Relaxed crystal structures

Sc2SbS (R-3m), relaxed in r2SCAN:
{"group": "R-3m", "cell": {"a": 3.886, "c": 19.546}, "sites": [["Sc", "6c", 0, 0, 0.2403], ["Sb", "3a", 0, 0, 0], ["S", "3b", 0, 0, 0.5]]}

Sc6GeS3 (C2/m), relaxed in r2SCAN:
{"group": "C2/m", "cell": {"a": 6.279, "b": 10.867, "c": 6.415, "beta": 109.27}, "sites": [["Sc", "4i", 0.2443, 0, 0.2498], ["Sc", "8j", 0.2527, 0.3314, 0.255], ["Ge", "2b", 0, 0.5, 0], ["S", "2c", 0, 0, 0.5], ["S", "4h", 0, 0.6643, 0.5]]}

Sc6Se2S3 (C2/m), relaxed in PBEsol:
{"group": "C2/m", "cell": {"a": 6.329, "b": 10.969, "c": 6.436, "beta": 109.3}, "sites": [["Sc", "4i", 0.2556, 0, 0.2768], ["Sc", "8j", 0.243, 0.1677, 0.7315], ["Se", "4g", 0, 0.1652, 0], ["S", "2c", 0, 0, 0.5], ["S", "4h", 0, 0.3316, 0.5]]}
